Relaxed surfaces of Zr5Tl2C3 (R-3m)

Miller indices refer to the conventional cell with roughly a = 3.4 Å, c = 53.1 Å. A slab's termination, or an adsorbate's site, needn't be the most stable one. Unless it was free, the lattice is the bulk crystal's, which may come from another functional.

A (20-25) slab (24 C, 16 Tl and 40 Zr atoms), relaxed in r2SCAN with the first 45 atoms held:
80
Lattice="3.3773 0 0 -1.6886 35.673 0 0 0 29.7027" pbc="T T F"
Zr 0 20.303 11.846
Tl 1.689 12.596 11.925
Tl 0 5.04 11.983
C 1.689 26.655 11.954
Zr 0 33.007 12.062
C 0 16.367 12.389
Zr 1.689 7.665 12.605
Zr 0 0 12.678
Zr 0 28.008 12.751
C 1.689 19.306 12.968
Zr 1.689 2.666 13.295
C 0 9.018 13.403
Tl 0 23.077 13.432
Tl 1.689 30.633 13.374
Zr 1.689 15.37 13.511
C 0 34.403 13.838
Zr 0 18.036 14.127
Zr 1.689 25.701 14.054
Zr 1.689 10.371 14.2
C 0 1.67 14.416
Zr 1.689 20.702 14.743
Tl 0 12.996 14.822
Tl 1.689 5.44 14.88
C 0 27.055 14.851
Zr 1.689 33.407 14.959
C 1.689 16.766 15.286
Zr 0 8.065 15.503
Zr 1.689 0.4 15.576
Zr 1.689 28.408 15.649
C 0 19.706 15.865
Zr 0 3.066 16.192
C 1.689 9.418 16.3
Tl 1.689 23.476 16.329
Tl 0 31.032 16.271
Zr 0 15.77 16.408
C 1.689 34.803 16.735
Zr 1.689 18.436 17.024
Zr 0 26.101 16.951
Zr 0 10.771 17.098
C 1.689 2.069 17.314
Zr 0 21.102 17.641
Tl 1.689 13.396 17.72
C 1.689 27.454 17.749
Tl 0 5.84 17.778
Zr 0 33.806 17.857
Zr 1.689 1.846 7.769
C 0 0.798 8.604
Tl 1.689 4.738 8.916
Zr 1.689 19.868 9.201
Zr 0 7.24 9.832
Zr 0 35.318 9.943
C 0 18.825 10.034
Zr 0 2.315 10.413
Tl 1.689 22.78 10.379
C 1.689 8.572 10.457
C 1.689 34.013 10.971
Zr 0 9.926 11.308
Zr 0 25.31 11.301
Zr 1.689 17.65 11.38
C 1.689 1.25 11.542
C 0 17.183 18.162
Zr 0 0.776 18.327
Zr 1.689 8.509 18.394
Zr 0 28.849 18.495
C 1.689 20.046 18.722
C 0 9.863 19.246
Tl 0 23.881 19.225
Tl 1.689 31.485 19.214
Zr 1.689 16.114 19.29
C 0 35.24 19.643
Zr 0 18.786 19.756
Zr 1.689 26.569 19.827
Zr 1.689 11.195 19.871
C 0 27.933 20.657
Zr 1.689 34.266 20.65
Tl 0 13.693 20.788
C 1.689 17.616 21.101
Zr 1.689 29.248 21.313
Zr 0 16.579 21.939
Tl 0 31.878 22.009

A (2 0 -2 11) slab (24 C, 16 Tl and 40 Zr atoms), relaxed in r2SCAN with the first 41 atoms held:
80
Lattice="3.3773 0 0 -1.6886 36.9298 0 0 0 30.0123" pbc="T T F"
C 0 7.321 12.207
Zr 0 32.501 12.717
Zr 1.689 8.783 12.783
Tl 1.689 22.06 12.829
C 1.689 15.269 12.852
Zr 1.689 35.231 12.907
Tl 0 11.473 12.985
C 0 18.263 12.962
Zr 0 24.749 13.031
Zr 1.689 1.031 13.098
C 1.689 26.211 13.607
Zr 0 14.461 14.116
Tl 1.689 4.019 14.228
Zr 0 27.673 14.182
Zr 1.689 17.191 14.306
C 0 34.159 14.251
C 0 0.223 14.362
Zr 0 6.709 14.431
Tl 1.689 30.362 14.385
Zr 0 19.921 14.497
C 1.689 8.171 15.006
Zr 1.689 33.351 15.515
Zr 0 9.632 15.581
Tl 0 22.909 15.628
C 0 16.119 15.651
Zr 0 36.08 15.706
Tl 1.689 12.322 15.784
C 1.689 19.113 15.761
Zr 1.689 25.599 15.83
Zr 0 1.88 15.896
C 0 27.06 16.406
Zr 1.689 15.31 16.915
Tl 0 4.869 17.027
Zr 1.689 28.522 16.981
Zr 0 18.04 17.105
C 1.689 35.008 17.05
C 1.689 1.072 17.16
Zr 1.689 7.559 17.23
Tl 0 31.212 17.183
Zr 1.689 20.77 17.296
C 0 9.02 17.805
Zr 0 36.236 7.777
C 1.689 35.345 8.788
Zr 0 18.24 9.153
Tl 0 21.279 9.834
C 1.689 17.349 10.149
Zr 0 0.229 10.315
Zr 0 34.436 10.272
Zr 1.689 23.893 10.359
C 0 25.306 10.768
Tl 0 3.262 11.335
Zr 1.689 26.779 11.396
C 1.689 33.367 11.501
Tl 0 29.519 11.587
C 0 36.284 11.578
Zr 0 16.397 11.655
Zr 1.689 19.122 11.692
Zr 1.689 5.893 11.776
Zr 1.689 10.5 18.322
Zr 0 34.15 18.32
C 1.689 16.985 18.427
Tl 1.689 23.752 18.422
Zr 1.689 36.878 18.358
C 0 19.898 18.529
Zr 0 26.492 18.616
Tl 0 13.22 18.653
C 1.689 27.965 19.245
Zr 0 16.12 19.717
Zr 1.689 18.823 19.75
Zr 0 29.378 19.654
Tl 1.689 5.739 19.868
C 0 35.922 19.863
Zr 0 8.45 19.991
Tl 1.689 31.992 20.183
C 1.689 9.939 20.603
Zr 1.689 35.032 20.859
Zr 0 11.34 21.036
C 0 17.888 21.266
Tl 1.689 13.957 21.59
Zr 1.689 16.996 22.258

A (0 1 -1 20) slab (18 C, 12 Tl and 30 Zr atoms), relaxed in r2SCAN with the first 31 atoms held:
60
Lattice="3.3773 0 0 0 26.3134 0 0 0 29.4908" pbc="T T F"
Tl 0 9.893 11.743
Zr 0 2.216 11.982
C 1.689 19.318 11.981
Zr 0 20.806 12.171
Zr 1.689 12.315 12.964
Zr 1.689 4.592 13.153
C 0 13.803 13.155
Tl 1.689 23.228 13.392
C 1.689 2.32 13.55
Zr 1.689 15.477 13.55
Tl 1.689 7.726 13.707
Zr 1.689 0.048 13.946
C 0 17.15 13.945
Zr 1.689 18.639 14.135
Zr 0 10.148 14.928
Zr 0 2.425 15.117
C 1.689 11.636 15.119
Tl 0 21.061 15.356
C 0 0.153 15.514
Zr 0 13.31 15.514
Tl 0 5.558 15.671
C 1.689 14.983 15.909
Zr 0 24.194 15.91
Zr 0 16.471 16.099
Zr 1.689 7.98 16.892
Zr 1.689 0.257 17.081
C 0 9.469 17.083
Tl 1.689 18.893 17.32
Zr 1.689 11.142 17.478
C 1.689 24.299 17.478
Tl 1.689 3.391 17.635
Tl 0 3.312 7.401
C 0 8.455 7.878
Zr 0 6.427 8.095
Zr 1.689 8.935 9.029
Tl 1.689 1.239 9.405
C 1.689 6.618 9.615
Tl 1.689 12.033 9.757
Zr 1.689 4.335 10.035
Zr 0 14.534 11.013
Zr 0 6.744 11.201
C 1.689 15.997 11.22
Tl 0 25.422 11.36
C 0 4.493 11.604
Zr 0 17.591 11.713
Zr 1.689 22.076 17.837
C 0 12.839 17.898
Zr 1.689 14.306 18.047
Zr 0 5.821 18.788
C 1.689 7.322 19.042
Zr 0 24.44 18.972
Zr 0 8.976 19.392
Tl 0 1.218 19.754
C 1.689 10.661 19.832
Zr 0 12.115 20.029
Zr 1.689 3.748 20.706
C 0 5.139 20.996
Zr 1.689 6.859 21.243
C 0 8.485 21.749
Zr 1.689 9.907 21.936

A (10-17) slab (24 C, 16 Tl and 40 Zr atoms), relaxed in r2SCAN:
80
Lattice="6.7545 0 0 -1.6886 18.9413 0 0 0 25.937" pbc="T T F"
Zr 0 13.768 7.729
Zr 1.664 16.609 7.673
Zr 5.09 16.608 7.673
Tl 0.025 0.627 8.252
Tl 3.352 0.628 8.253
Zr 1.688 3.222 8.582
Zr 5.067 3.197 8.612
C 0 15.732 8.816
C 3.377 15.921 8.754
C -0.003 4.639 8.924
C 3.38 4.638 8.926
C 1.506 12.893 8.944
C 5.248 12.893 8.944
Tl -0.002 8.876 9.306
Tl 3.378 8.932 9.264
Zr 5.064 6.149 9.403
Zr 1.691 6.157 9.405
Zr 3.377 12.117 9.835
Zr 0 12.001 10.203
Zr 1.686 14.818 10.243
Zr 5.069 14.818 10.243
Zr 0 17.535 10.269
Zr 3.377 17.576 10.274
Tl 1.687 1.54 11.134
Tl 5.067 1.564 11.213
Zr 0.004 4.245 11.239
Zr 3.373 4.243 11.239
C 3.377 13.751 11.537
C 5.068 5.748 11.634
C 1.686 5.756 11.633
C 0 13.78 11.637
C 1.691 16.811 11.602
C 5.063 16.811 11.602
Tl 1.737 9.986 11.931
Tl 5.016 9.989 11.932
Zr -0.001 7.265 12.065
Zr 3.379 7.253 12.061
Zr 1.708 13.023 12.871
Zr 5.047 13.023 12.871
Zr 0 15.776 12.984
Zr 3.377 15.784 12.953
Zr 1.67 18.537 13.066
Zr 5.085 18.536 13.066
Zr 1.687 5.366 13.876
Zr 5.067 5.354 13.872
Tl 0.05 2.63 14.005
Tl 3.329 2.632 14.006
C -0.003 6.87 14.303
C 3.38 6.863 14.304
C 1.686 14.748 14.335
C 5.069 14.748 14.335
C 3.377 17.78 14.3
C 0 17.809 14.4
Zr 1.693 8.375 14.698
Zr 5.061 8.374 14.698
Tl -0.001 11.054 14.724
Tl 3.379 11.079 14.803
Zr 5.066 0.618 15.734
Zr 0 13.984 15.663
Zr 3.377 14.024 15.668
Zr 1.691 16.742 15.694
Zr 5.063 16.742 15.694
Zr 1.689 0.502 16.102
Zr 0.002 6.469 16.534
Zr 3.375 6.461 16.532
Tl 5.068 3.743 16.631
Tl 1.688 3.686 16.673
C 1.686 7.981 17.011
C 5.069 7.98 17.013
C 1.871 18.667 16.993
C 4.884 18.667 16.993
C 3.377 15.828 17.121
C 0 15.639 17.183
Zr -0.001 9.422 17.325
Zr 3.378 9.396 17.355
Tl 1.714 11.99 17.684
Tl 5.041 11.991 17.685
Zr 3.378 17.792 18.208
Zr 1.713 14.951 18.264
Zr 5.042 14.952 18.264
